Relaxed point defects in ZrN3GaZn (P63mc)

Each is one defect in a periodic cell, named by the atoms that it adds and removes. Nearby atoms may have rearranged, and its site needn't be the most stable one. Unless it was free, the lattice is the bulk crystal's, which may come from another functional.

One interstitial N atom (Ga18N55Zn18Zr18, charge +1, atomic moments summing to 1.5 μB), loosely relaxed in r2SCAN:
109
Lattice="9.7309 0 0 4.8655 8.4272 0 0 0 15.7991" pbc="T T T"
Zr 0.031 0.024 0.04
Zr 3.277 0.026 0.032
Zr 6.522 0.018 0.043
Zr 1.656 2.833 0.032
Zr 4.89 2.828 0.017
Zr 8.14 2.833 0.03
Zr 3.271 5.647 0.044
Zr 6.52 5.64 0.029
Zr 9.763 5.641 0.036
N 6.493 1.885 1.046
N 4.878 4.681 1.046
N 3.256 1.88 1.063
N 9.752 1.886 1.051
N 8.121 4.688 1.064
N 11.365 4.689 1.062
N 6.509 7.503 1.05
N 9.743 7.498 1.062
N 12.99 7.5 1.079
Ga 3.27 1.892 3.025
Ga 6.496 1.9 2.992
Ga 9.777 1.909 2.997
Ga 4.89 4.679 2.992
Ga 8.138 4.702 3.02
Ga 11.389 4.701 3.013
Ga 6.539 7.518 2.996
Ga 9.763 7.518 3.013
Ga 13.021 7.52 3.062
N 8.133 1.001 3.548
N 4.932 6.547 3.546
N 1.647 0.954 3.617
N 4.893 0.956 3.618
N 3.272 3.765 3.618
N 6.514 3.763 3.622
N 9.764 3.774 3.623
N 8.148 6.574 3.623
N 11.383 6.576 3.62
Zn 8.153 1.334 5.437
Zn 5.231 6.397 5.436
Zn 11.13 6.428 5.523
Zn 4.914 0.932 5.56
Zn 1.659 0.959 5.558
Zn 3.263 3.791 5.56
Zn 6.513 3.761 5.567
Zn 9.758 3.782 5.567
Zn 8.154 6.563 5.567
N 13.59 7.846 5.942
N 3.27 1.891 6.601
N 6.521 1.863 6.616
N 9.762 1.942 6.618
N 4.871 4.721 6.615
N 8.121 4.692 6.624
N 11.359 4.688 6.636
N 6.561 7.488 6.614
N 9.738 7.498 6.634
N 12.684 7.327 6.681
Zr 4.848 2.795 7.907
Zr 11.324 2.797 7.924
Zr 8.086 8.4 7.924
Zr 0.032 0.011 7.966
Zr 8.091 2.801 7.984
Zr 6.475 5.6 7.983
Zr 9.696 5.594 7.988
Zr 6.407 0.005 8.081
Zr 3.214 5.539 8.075
N 1.597 0.921 8.962
N 8.124 0.917 8.964
N 4.833 0.962 8.991
N 3.251 3.704 8.992
N 6.482 3.742 8.979
N 9.739 3.737 8.991
N 11.338 6.544 9.012
N 4.856 6.575 8.964
N 8.106 6.564 8.991
Ga 1.613 0.929 10.946
Ga 4.854 0.936 10.972
Ga 8.109 0.928 10.957
Ga 3.24 3.732 10.972
Ga 6.484 3.742 10.955
Ga 9.728 3.74 10.962
Ga 11.344 6.546 10.983
Ga 4.86 6.555 10.956
Ga 8.105 6.551 10.961
N 3.231 1.863 11.525
N 6.484 1.866 11.519
N 9.726 1.865 11.521
N 4.86 4.679 11.519
N 8.106 4.677 11.525
N 11.351 4.673 11.533
N 6.48 7.487 11.52
N 9.725 7.49 11.532
N 12.97 7.486 11.528
Zn 3.236 1.866 13.47
Zn 6.495 1.868 13.467
Zn 9.737 1.868 13.468
Zn 4.868 4.687 13.467
Zn 8.113 4.681 13.469
Zn 11.357 4.679 13.478
Zn 6.489 7.493 13.467
Zn 9.733 7.491 13.477
Zn 12.981 7.491 13.475
N 1.624 0.933 14.491
N 4.868 0.933 14.488
N 8.113 0.933 14.497
N 3.246 3.743 14.488
N 6.491 3.743 14.488
N 9.734 3.743 14.493
N 4.868 6.553 14.497
N 8.113 6.551 14.493
N 11.357 6.553 14.497

One interstitial N atom (Ga18N55Zn18Zr18, charge +3), loosely relaxed in r2SCAN:
109
Lattice="9.7309 0 0 4.8655 8.4272 0 0 0 15.7991" pbc="T T T"
Zr 0.013 0.014 0.018
Zr 3.26 0.018 0.022
Zr 6.504 0.015 0.019
Zr 1.639 2.826 0.025
Zr 4.879 2.826 0.023
Zr 8.123 2.829 0.007
Zr 3.258 5.636 0.025
Zr 6.503 5.631 0.015
Zr 9.742 5.631 0.014
N 6.492 1.879 1.043
N 9.724 1.878 1.042
N 4.867 4.686 1.048
N 11.349 4.687 1.048
N 6.487 7.488 1.045
N 9.73 7.487 1.046
N 3.243 1.875 1.069
N 8.108 4.683 1.052
N 12.973 7.495 1.057
Ga 3.249 1.884 3.011
Ga 6.523 1.914 2.971
Ga 9.709 1.913 2.971
Ga 4.885 4.694 2.983
Ga 8.115 4.695 3.003
Ga 11.347 4.693 2.984
Ga 6.498 7.467 2.975
Ga 9.734 7.468 2.975
Ga 12.981 7.502 3.002
N 1.598 0.937 3.559
N 4.903 0.939 3.557
N 8.116 0.949 3.617
N 3.251 3.763 3.597
N 6.494 3.762 3.605
N 9.736 3.762 3.604
N 4.87 6.562 3.622
N 8.116 6.567 3.607
N 11.363 6.563 3.624
Zn 1.166 0.651 5.395
Zn 5.337 0.652 5.391
Zn 3.247 4.179 5.448
Zn 6.481 3.735 5.529
Zn 9.747 3.734 5.528
Zn 8.118 6.525 5.529
Zn 8.116 0.92 5.552
Zn 4.84 6.547 5.556
Zn 11.392 6.546 5.558
N 3.253 1.184 5.779
N 3.252 2.125 6.482
N 6.47 1.875 6.602
N 9.767 1.875 6.604
N 4.866 4.675 6.623
N 8.119 4.682 6.601
N 11.368 4.679 6.624
N 6.488 7.486 6.622
N 9.749 7.484 6.619
N 12.987 7.501 6.639
Zr 8.097 2.786 7.887
Zr 6.468 5.613 7.904
Zr 9.722 5.607 7.908
Zr 12.958 5.621 8.024
Zr 11.342 8.412 8.013
Zr 14.572 8.413 8.012
Zr 4.945 2.863 8.071
Zr 11.252 2.852 8.063
Zr 8.091 8.305 8.057
N 4.827 0.951 8.941
N 1.655 0.948 8.95
N 8.107 0.959 8.974
N 3.243 3.727 8.965
N 9.704 3.75 8.982
N 6.513 3.75 8.98
N 4.887 6.545 8.98
N 8.109 6.533 8.983
N 11.331 6.548 8.982
Ga 1.623 0.937 10.973
Ga 4.852 0.937 10.971
Ga 8.103 0.934 10.968
Ga 3.238 3.74 10.977
Ga 6.486 3.743 10.987
Ga 9.721 3.743 10.989
Ga 8.103 6.547 10.989
Ga 4.862 6.55 10.973
Ga 11.346 6.551 10.975
N 3.237 1.871 11.523
N 6.477 1.867 11.512
N 9.728 1.867 11.514
N 4.859 4.676 11.518
N 8.103 4.678 11.524
N 11.346 4.677 11.518
N 6.484 7.491 11.515
N 9.723 7.492 11.514
N 12.969 7.488 11.515
Zn 3.234 1.868 13.474
Zn 6.473 1.863 13.467
Zn 9.728 1.865 13.467
Zn 4.853 4.679 13.471
Zn 8.102 4.68 13.475
Zn 11.35 4.681 13.47
Zn 6.48 7.492 13.469
Zn 9.725 7.491 13.469
Zn 12.968 7.487 13.465
N 1.614 0.933 14.488
N 4.854 0.932 14.488
N 8.1 0.931 14.481
N 3.234 3.739 14.488
N 6.477 3.739 14.478
N 9.723 3.74 14.479
N 4.856 6.55 14.485
N 8.1 6.552 14.48
N 11.345 6.551 14.484

One interstitial N atom (Ga18N55Zn18Zr18, charge -1), loosely relaxed in r2SCAN:
109
Lattice="9.7309 0 0 4.8655 8.4272 0 0 0 15.7991" pbc="T T T"
Zr 3.297 0.061 0.014
Zr 4.947 2.855 0.017
Zr 9.802 5.642 0.015
Zr 3.315 5.673 0.021
Zr 6.556 5.66 0.021
Zr 6.546 0.04 0.09
Zr 0.064 0.085 0.086
Zr 8.204 2.825 0.088
N 10.081 2.077 0.882
N 3.305 1.899 1.018
N 11.406 4.719 1.016
N 6.407 1.873 1.104
N 4.92 4.714 1.059
N 8.16 4.701 1.073
N 12.937 7.426 1.102
N 6.528 7.522 1.072
N 9.75 7.502 1.057
N 9.055 1.483 1.542
Ga 3.189 1.871 2.965
Ga 11.322 4.638 2.964
Ga 4.848 4.674 3.011
Ga 8.085 4.663 3.026
Ga 6.457 7.483 3.025
Ga 9.7 7.475 3.018
Ga 6.426 1.842 3.05
Ga 12.916 7.459 3.05
Ga 9.585 1.791 3.352
N 1.576 0.926 3.638
N 4.787 0.919 3.62
N 3.219 3.734 3.597
N 6.464 3.729 3.628
N 9.698 3.715 3.638
N 4.837 6.546 3.627
N 8.076 6.538 3.621
N 11.298 6.499 3.619
N 7.94 0.842 3.808
Zn 3.231 3.74 5.538
Zn 1.647 0.918 5.579
Zn 4.832 0.927 5.555
Zn 6.472 3.743 5.564
Zn 9.724 3.778 5.58
Zn 4.855 6.546 5.564
Zn 11.325 6.533 5.553
Zn 8.1 6.551 5.559
Zn 8.008 0.88 5.691
N 3.234 1.875 6.604
N 6.456 1.881 6.637
N 9.716 1.867 6.607
N 4.858 4.68 6.602
N 8.102 4.683 6.607
N 11.346 4.677 6.604
N 6.483 7.489 6.607
N 9.726 7.49 6.607
N 12.961 7.461 6.637
Zr 4.839 2.782 7.94
Zr 11.325 2.786 7.939
Zr 6.458 5.593 7.94
Zr 9.699 5.597 7.947
Zr 12.945 5.597 7.938
Zr 8.083 8.401 7.947
Zr 14.566 8.403 7.948
Zr 8.079 2.786 7.951
Zr 11.31 8.397 7.967
N 1.61 0.925 8.96
N 4.849 0.927 8.973
N 8.095 0.927 8.97
N 3.229 3.735 8.958
N 6.472 3.74 8.967
N 9.718 3.738 8.961
N 4.855 6.542 8.967
N 8.097 6.547 8.964
N 11.337 6.543 8.97
Ga 1.632 0.937 10.931
Ga 4.881 0.936 10.936
Ga 8.119 0.939 10.939
Ga 6.499 3.749 10.935
Ga 9.739 3.75 10.932
Ga 3.261 3.752 10.923
Ga 4.877 6.558 10.934
Ga 8.118 6.555 10.934
Ga 11.364 6.563 10.933
N 3.26 1.878 11.479
N 6.501 1.877 11.523
N 9.742 1.876 11.502
N 4.883 4.688 11.51
N 8.119 4.686 11.503
N 11.368 4.689 11.481
N 6.499 7.492 11.501
N 9.741 7.492 11.515
N 12.988 7.496 11.522
Zn 3.342 1.866 13.414
Zn 11.398 4.767 13.416
Zn 6.544 1.891 13.48
Zn 9.764 1.892 13.453
Zn 4.923 4.714 13.46
Zn 8.151 4.696 13.458
Zn 6.526 7.515 13.455
Zn 9.77 7.509 13.469
Zn 13.027 7.527 13.479
N 1.705 0.936 14.395
N 3.33 3.789 14.402
N 9.774 3.81 14.396
N 4.916 0.946 14.47
N 8.156 0.96 14.513
N 6.548 3.76 14.498
N 4.916 6.595 14.5
N 8.139 6.567 14.481
N 11.392 6.588 14.47
Zr 1.735 2.876 15.611

One interstitial N atom (Ga18N55Zn18Zr18, charge -3), loosely relaxed in r2SCAN:
109
Lattice="9.7309 0 0 4.8655 8.4272 0 0 0 15.7991" pbc="T T T"
Zr 0.016 0.016 0.043
Zr 3.258 0.016 0.035
Zr 6.502 0.018 0.033
Zr 1.637 2.825 0.034
Zr 8.124 2.827 0.035
Zr 3.258 5.634 0.032
Zr 6.504 5.634 0.037
Zr 9.744 5.633 0.041
N 3.256 1.882 1.023
N 6.468 1.883 1.02
N 9.729 1.878 1.039
N 4.862 4.664 1.019
N 6.49 7.49 1.043
N 12.967 7.489 1.037
N 8.104 4.681 1.059
N 11.351 4.682 1.056
N 9.729 7.491 1.056
Ga 3.273 1.895 3.002
Ga 6.468 1.894 2.996
Ga 9.736 1.868 3.039
Ga 4.871 4.66 2.993
Ga 8.111 4.688 3.038
Ga 11.361 4.688 3.036
Ga 6.48 7.508 3.048
Ga 9.737 7.502 3.036
Ga 12.993 7.505 3.041
N 1.678 0.978 3.499
N 8.063 0.976 3.486
N 4.872 6.498 3.482
N 4.872 0.947 3.603
N 3.253 3.753 3.603
N 6.489 3.75 3.599
N 9.736 3.755 3.603
N 8.115 6.563 3.605
N 11.359 6.562 3.604
Zn 1.665 0.988 5.492
Zn 8.057 0.967 5.476
Zn 4.864 6.482 5.473
Zn 4.869 0.923 5.591
Zn 3.234 3.756 5.59
Zn 6.505 3.756 5.582
Zn 9.747 3.812 5.571
Zn 8.17 6.543 5.574
Zn 11.302 6.529 5.575
N 4.863 8.415 5.589
N 6.517 1.874 6.548
N 4.878 4.706 6.548
N 3.243 1.874 6.555
N 8.124 4.691 6.595
N 11.356 4.691 6.596
N 9.74 7.49 6.594
N 9.751 2.207 6.767
N 6.787 7.333 6.783
N 12.689 7.326 6.781
Zr 4.861 8.415 7.592
Zr 4.859 2.8 7.942
Zr 8.139 2.792 7.948
Zr 9.716 5.605 7.942
Zr 11.311 2.79 7.986
Zr 6.493 5.645 7.953
Zr 12.95 5.652 7.966
Zr 8.077 8.393 7.986
Zr 11.375 8.384 7.972
N 8.13 0.931 8.936
N 4.871 6.569 8.936
N 1.604 0.923 8.956
N 4.872 0.969 8.991
N 3.279 3.73 8.99
N 6.464 3.725 8.983
N 9.733 3.79 9.047
N 8.153 6.529 9.051
N 11.313 6.529 9.054
Ga 1.605 0.924 10.88
Ga 4.861 0.934 10.912
Ga 8.114 0.924 10.863
Ga 3.243 3.739 10.911
Ga 6.48 3.737 10.903
Ga 4.859 6.56 10.863
Ga 9.724 3.748 10.951
Ga 8.111 6.543 10.953
Ga 11.338 6.543 10.954
N 3.23 1.862 11.521
N 6.492 1.861 11.517
N 9.723 1.86 11.526
N 4.861 4.687 11.516
N 6.475 7.486 11.527
N 12.975 7.489 11.523
N 8.095 4.67 11.554
N 11.355 4.669 11.555
N 9.724 7.495 11.556
Zn 3.223 1.86 13.443
Zn 6.496 1.86 13.439
Zn 4.861 4.693 13.439
Zn 12.977 7.491 13.449
Zn 9.722 1.856 13.451
Zn 8.092 4.671 13.47
Zn 11.35 4.671 13.471
Zn 6.469 7.489 13.452
Zn 9.721 7.493 13.471
N 1.61 0.927 14.498
N 4.854 0.923 14.482
N 8.1 0.928 14.497
N 3.228 3.739 14.481
N 6.481 3.739 14.48
N 9.72 3.737 14.502
N 4.856 6.547 14.498
N 8.098 6.546 14.503
N 11.339 6.545 14.503
Zr 4.878 2.823 15.784

One interstitial N atom (Ga18N55Zn18Zr18, charge +2, atomic moments summing to 0.7 μB), loosely relaxed in r2SCAN:
109
Lattice="9.7309 0 0 4.8655 8.4272 0 0 0 15.7991" pbc="T T T"
Zr 0.02 0.009 0.024
Zr 3.265 0.013 0.026
Zr 6.508 0.011 0.02
Zr 1.651 2.822 0.031
Zr 4.885 2.823 0.026
Zr 8.128 2.828 0.012
Zr 3.266 5.632 0.028
Zr 6.508 5.627 0.022
Zr 9.75 5.629 0.017
N 6.501 1.877 1.032
N 9.732 1.875 1.044
N 8.114 4.681 1.049
N 11.355 4.683 1.05
N 6.492 7.485 1.048
N 9.736 7.482 1.038
N 3.25 1.87 1.061
N 4.872 4.683 1.052
N 12.977 7.492 1.056
Ga 3.276 1.87 3.019
Ga 6.529 1.89 2.966
Ga 9.729 1.896 2.98
Ga 4.891 4.683 2.992
Ga 8.123 4.681 3.002
Ga 11.355 4.684 2.992
Ga 6.509 7.462 2.98
Ga 9.751 7.47 2.972
Ga 12.989 7.492 3.005
N 4.926 0.924 3.531
N 1.619 0.927 3.563
N 8.13 0.941 3.614
N 6.503 3.746 3.599
N 9.744 3.748 3.603
N 3.259 3.753 3.597
N 4.88 6.555 3.617
N 8.128 6.556 3.596
N 11.37 6.552 3.616
Zn 1.247 0.68 5.426
Zn 5.242 0.72 5.402
Zn 6.48 3.738 5.532
Zn 9.764 3.726 5.536
Zn 3.263 4.096 5.475
Zn 8.11 6.524 5.527
Zn 8.108 0.929 5.553
Zn 4.84 6.541 5.556
Zn 11.375 6.55 5.555
N 3.244 1.202 5.896
N 6.462 1.88 6.604
N 9.762 1.872 6.607
N 3.22 2.211 6.576
N 4.869 4.697 6.62
N 8.118 4.681 6.597
N 11.365 4.685 6.616
N 6.451 7.457 6.614
N 9.744 7.487 6.601
N 12.971 7.505 6.621
Zr 8.097 2.797 7.889
Zr 6.449 5.632 7.903
Zr 9.709 5.615 7.91
Zr 12.945 5.628 8
Zr 8.068 8.331 8.012
Zr 11.33 8.415 7.991
Zr 14.554 8.41 7.988
Zr 11.256 2.845 8.088
Zr 4.921 2.873 8.06
N 4.818 0.951 8.936
N 1.632 0.94 8.961
N 8.094 0.955 8.969
N 3.233 3.748 8.982
N 6.499 3.751 8.975
N 9.683 3.77 8.985
N 4.869 6.551 8.983
N 8.103 6.558 8.97
N 11.328 6.554 8.979
Ga 1.618 0.933 10.971
Ga 4.849 0.936 10.953
Ga 8.101 0.936 10.957
Ga 3.234 3.743 10.977
Ga 6.483 3.744 10.975
Ga 9.712 3.749 10.98
Ga 4.859 6.55 10.966
Ga 8.101 6.552 10.973
Ga 11.344 6.552 10.966
N 3.235 1.87 11.521
N 6.474 1.869 11.508
N 9.724 1.872 11.512
N 4.858 4.676 11.518
N 8.097 4.682 11.52
N 11.341 4.678 11.519
N 6.481 7.49 11.514
N 9.721 7.493 11.511
N 12.967 7.489 11.515
Zn 3.239 1.866 13.472
Zn 6.479 1.865 13.462
Zn 9.732 1.868 13.464
Zn 4.858 4.677 13.468
Zn 8.103 4.682 13.47
Zn 11.351 4.678 13.469
Zn 6.485 7.488 13.466
Zn 9.728 7.491 13.464
Zn 12.973 7.488 13.463
N 1.618 0.928 14.487
N 4.86 0.93 14.487
N 8.107 0.928 14.481
N 3.24 3.737 14.489
N 6.481 3.738 14.477
N 9.729 3.737 14.479
N 4.861 6.547 14.484
N 8.104 6.548 14.478
N 11.351 6.547 14.481

One interstitial N atom (Ga18N55Zn18Zr18, charge -2, atomic moments summing to 0.8 μB), loosely relaxed in r2SCAN:
109
Lattice="9.7309 0 0 4.8655 8.4272 0 0 0 15.7991" pbc="T T T"
Zr 0.014 0.014 0.037
Zr 3.254 0.011 0.033
Zr 6.503 0.012 0.024
Zr 1.633 2.821 0.035
Zr 8.123 2.821 0.031
Zr 3.257 5.633 0.023
Zr 6.501 5.631 0.029
Zr 9.743 5.63 0.035
N 3.245 1.873 1.043
N 6.467 1.878 1.019
N 9.73 1.874 1.049
N 4.859 4.66 1.014
N 6.488 7.489 1.046
N 12.967 7.487 1.035
N 8.102 4.678 1.056
N 11.351 4.681 1.054
N 9.729 7.49 1.054
Ga 3.241 1.871 3.022
Ga 6.453 1.885 2.986
Ga 9.723 1.867 3.039
Ga 4.86 4.641 2.978
Ga 8.108 4.682 3.031
Ga 11.358 4.684 3.029
Ga 6.478 7.485 3.035
Ga 9.734 7.495 3.029
Ga 12.987 7.497 3.027
N 8.054 0.968 3.488
N 4.866 6.484 3.475
N 1.635 0.942 3.577
N 4.857 0.938 3.608
N 3.241 3.737 3.606
N 6.483 3.743 3.595
N 9.734 3.751 3.606
N 8.114 6.555 3.606
N 11.357 6.557 3.605
Zn 4.869 6.398 5.443
Zn 7.998 0.996 5.459
Zn 1.612 0.924 5.557
Zn 4.856 0.923 5.585
Zn 3.227 3.742 5.581
Zn 6.511 3.756 5.565
Zn 9.764 3.805 5.568
Zn 11.312 6.541 5.566
Zn 8.178 6.561 5.568
N 14.431 8.3 5.664
N 3.26 1.888 6.578
N 6.517 1.887 6.559
N 4.888 4.706 6.557
N 8.133 4.7 6.59
N 11.37 4.706 6.603
N 9.755 7.5 6.605
N 9.796 2.148 6.727
N 6.77 7.423 6.731
N 12.72 7.365 6.753
Zr 14.578 8.412 7.705
Zr 4.878 2.818 7.932
Zr 8.155 2.811 7.94
Zr 9.735 5.624 7.935
Zr 6.516 5.657 7.936
Zr 11.337 2.793 7.988
Zr 12.961 5.642 7.968
Zr 8.088 8.425 7.999
Zr 11.368 8.414 7.982
N 8.141 0.949 8.944
N 4.887 6.578 8.935
N 1.614 0.937 8.974
N 4.891 0.989 8.99
N 3.296 3.751 8.984
N 6.495 3.756 8.967
N 9.744 3.791 9.024
N 8.152 6.547 9.027
N 11.334 6.547 9.032
Ga 1.612 0.931 10.903
Ga 4.866 0.942 10.925
Ga 8.118 0.935 10.884
Ga 3.249 3.744 10.918
Ga 6.488 3.746 10.903
Ga 9.73 3.752 10.944
Ga 8.114 6.549 10.947
Ga 4.867 6.562 10.877
Ga 11.346 6.55 10.951
N 3.238 1.87 11.522
N 6.495 1.872 11.515
N 9.728 1.87 11.526
N 4.868 4.689 11.512
N 8.104 4.677 11.542
N 11.359 4.676 11.543
N 6.482 7.489 11.524
N 9.73 7.498 11.544
N 12.98 7.493 11.516
Zn 3.225 1.862 13.45
Zn 6.493 1.867 13.443
Zn 4.864 4.687 13.441
Zn 12.978 7.491 13.448
Zn 9.722 1.862 13.455
Zn 8.095 4.671 13.465
Zn 11.348 4.67 13.466
Zn 6.473 7.487 13.453
Zn 9.72 7.49 13.467
N 1.61 0.926 14.496
N 4.851 0.922 14.481
N 8.1 0.927 14.493
N 3.227 3.734 14.481
N 6.48 3.737 14.481
N 9.719 3.735 14.499
N 4.856 6.546 14.492
N 8.097 6.543 14.498
N 11.34 6.543 14.493
Zr 4.873 2.817 15.789

One interstitial Zn atom (Ga18N54Zn19Zr18, charge +2), loosely relaxed in r2SCAN:
109
Lattice="9.7309 0 0 4.8655 8.4272 0 0 0 15.7991" pbc="T T T"
Zr 6.5 0.008 0.06
Zr 4.889 2.826 0.074
Zr 8.116 2.823 0.072
Zr 3.253 5.63 0.06
Zr 6.5 5.625 0.075
Zr 9.744 5.628 0.06
N 9.711 7.501 1.05
N 3.228 1.863 1.088
N 6.486 1.869 1.086
N 9.743 1.86 1.09
N 4.861 4.682 1.087
N 8.109 4.681 1.089
N 11.352 4.658 1.052
N 6.484 7.507 1.088
N 12.994 7.502 1.05
Zn 1.622 0.935 1.734
Ga 11.358 4.693 3.03
Ga 9.742 7.493 3.029
Ga 12.977 7.494 3.03
Ga 6.492 1.88 3.061
Ga 4.873 4.685 3.062
Ga 8.11 4.684 3.062
Ga 3.38 1.954 3.171
Ga 9.606 1.956 3.173
Ga 6.495 7.346 3.178
N 6.492 3.75 3.635
N 11.36 6.561 3.606
N 1.629 0.942 3.679
N 4.903 0.923 3.652
N 8.084 0.924 3.653
N 3.249 3.788 3.654
N 9.736 3.788 3.654
N 4.842 6.541 3.654
N 8.147 6.54 3.654
Zn 1.627 0.942 5.64
Zn 4.891 0.926 5.607
Zn 8.098 0.927 5.608
Zn 3.246 3.775 5.608
Zn 6.494 3.751 5.588
Zn 9.742 3.776 5.609
Zn 4.85 6.551 5.609
Zn 8.142 6.55 5.609
Zn 11.362 6.561 5.564
N 3.257 1.884 6.59
N 6.498 1.884 6.605
N 9.738 1.885 6.593
N 4.878 4.69 6.605
N 8.118 4.69 6.606
N 11.362 4.698 6.603
N 6.499 7.496 6.592
N 9.747 7.496 6.602
N 12.98 7.497 6.603
Zr 4.851 2.794 7.944
Zr 8.089 2.796 7.946
Zr 6.472 5.599 7.947
Zr 9.717 5.605 7.95
Zr 12.957 5.604 7.948
Zr 11.335 8.41 7.948
Zr 11.338 2.797 7.952
Zr 8.097 8.41 7.951
Zr 14.577 8.409 7.951
N 1.624 0.935 8.961
N 4.867 0.937 8.964
N 8.111 0.936 8.964
N 3.246 3.746 8.964
N 6.488 3.745 8.971
N 9.733 3.746 8.964
N 4.867 6.554 8.965
N 8.111 6.555 8.965
N 11.355 6.555 8.962
Ga 1.617 0.931 10.916
Ga 4.865 0.934 10.918
Ga 8.101 0.934 10.919
Ga 3.243 3.743 10.918
Ga 6.484 3.741 10.929
Ga 9.723 3.743 10.918
Ga 4.861 6.545 10.919
Ga 8.105 6.544 10.919
Ga 11.348 6.55 10.905
N 3.241 1.869 11.493
N 6.483 1.869 11.521
N 9.725 1.869 11.493
N 4.862 4.676 11.522
N 8.104 4.676 11.524
N 11.348 4.679 11.498
N 6.483 7.483 11.495
N 9.728 7.485 11.497
N 12.968 7.485 11.499
Zn 3.259 1.88 13.409
Zn 9.708 1.885 13.41
Zn 11.348 4.733 13.415
Zn 6.487 7.457 13.411
Zn 9.774 7.457 13.414
Zn 12.919 7.456 13.416
Zn 6.483 1.878 13.454
Zn 4.871 4.67 13.456
Zn 8.091 4.669 13.458
N 1.616 0.93 14.452
N 4.87 0.934 14.485
N 8.094 0.931 14.49
N 3.248 3.744 14.487
N 6.481 3.738 14.546
N 9.718 3.743 14.494
N 4.856 6.54 14.494
N 8.104 6.54 14.495
N 11.345 6.546 14.504
Zr 14.538 8.401 15.642
Zr 11.368 2.898 15.655
Zr 8.192 8.403 15.651

One interstitial Zn atom (Ga18N54Zn19Zr18, charge +1, atomic moments summing to 0.7 μB), loosely relaxed in r2SCAN:
109
Lattice="9.7309 0 0 4.8655 8.4272 0 0 0 15.7991" pbc="T T T"
Zr 9.743 5.632 0.046
Zr 6.495 0.023 0.05
Zr 4.88 2.832 0.06
Zr 8.121 2.832 0.061
Zr 3.25 5.63 0.05
Zr 6.5 5.635 0.063
N 3.242 1.852 1.11
N 6.487 1.867 1.091
N 9.733 1.852 1.114
N 4.864 4.677 1.092
N 8.109 4.677 1.099
N 11.349 4.65 1.063
N 6.487 7.498 1.108
N 9.713 7.489 1.061
N 12.989 7.491 1.058
Zn 1.623 0.933 1.73
Ga 6.492 1.868 3.046
Ga 4.872 4.673 3.048
Ga 11.358 4.679 3.021
Ga 9.742 7.48 3.02
Ga 12.975 7.481 3.019
Ga 8.111 4.673 3.052
Ga 3.385 1.941 3.159
Ga 9.603 1.941 3.163
Ga 6.494 7.332 3.162
N 6.491 3.738 3.639
N 11.359 6.548 3.611
N 1.628 0.929 3.684
N 4.906 0.91 3.66
N 8.081 0.912 3.661
N 3.25 3.775 3.659
N 9.735 3.775 3.661
N 4.84 6.529 3.659
N 8.146 6.528 3.661
Zn 1.628 0.937 5.634
Zn 4.891 0.92 5.605
Zn 8.096 0.921 5.606
Zn 6.493 3.745 5.583
Zn 3.245 3.769 5.604
Zn 9.742 3.77 5.606
Zn 4.849 6.546 5.605
Zn 8.141 6.546 5.607
Zn 11.36 6.555 5.56
N 3.257 1.88 6.6
N 6.498 1.88 6.611
N 9.737 1.88 6.6
N 4.877 4.686 6.611
N 8.118 4.686 6.611
N 11.362 4.693 6.607
N 6.497 7.491 6.602
N 9.747 7.491 6.609
N 12.979 7.492 6.609
Zr 4.854 2.794 7.947
Zr 8.089 2.795 7.949
Zr 6.472 5.591 7.949
Zr 12.956 5.6 7.95
Zr 11.335 2.797 7.954
Zr 9.717 5.599 7.952
Zr 8.098 8.408 7.954
Zr 11.337 8.409 7.95
Zr 14.574 8.408 7.953
N 1.623 0.933 8.961
N 4.868 0.935 8.966
N 8.11 0.935 8.967
N 3.246 3.742 8.965
N 6.489 3.741 8.974
N 9.732 3.742 8.967
N 4.868 6.551 8.965
N 8.11 6.552 8.966
N 11.354 6.552 8.963
Ga 1.617 0.934 10.921
Ga 4.865 0.937 10.925
Ga 8.101 0.937 10.926
Ga 3.243 3.747 10.924
Ga 6.484 3.744 10.936
Ga 9.723 3.747 10.925
Ga 4.861 6.549 10.925
Ga 8.105 6.548 10.925
Ga 11.348 6.552 10.911
N 3.24 1.872 11.489
N 6.483 1.873 11.519
N 9.725 1.873 11.493
N 4.862 4.681 11.518
N 8.105 4.681 11.521
N 11.348 4.683 11.497
N 6.483 7.488 11.496
N 9.729 7.488 11.495
N 12.968 7.488 11.496
Zn 3.259 1.898 13.414
Zn 9.712 1.901 13.418
Zn 11.35 4.74 13.423
Zn 6.488 7.479 13.422
Zn 9.776 7.471 13.421
Zn 12.92 7.47 13.421
Zn 6.484 1.896 13.46
Zn 4.87 4.684 13.459
Zn 8.096 4.683 13.462
N 1.618 0.953 14.442
N 8.096 0.949 14.467
N 4.869 0.954 14.462
N 3.247 3.763 14.464
N 6.483 3.76 14.524
N 9.721 3.764 14.474
N 4.855 6.559 14.476
N 8.106 6.559 14.48
N 11.347 6.562 14.485
Zr 11.367 2.898 15.663
Zr 8.197 8.409 15.657
Zr 14.533 8.407 15.651
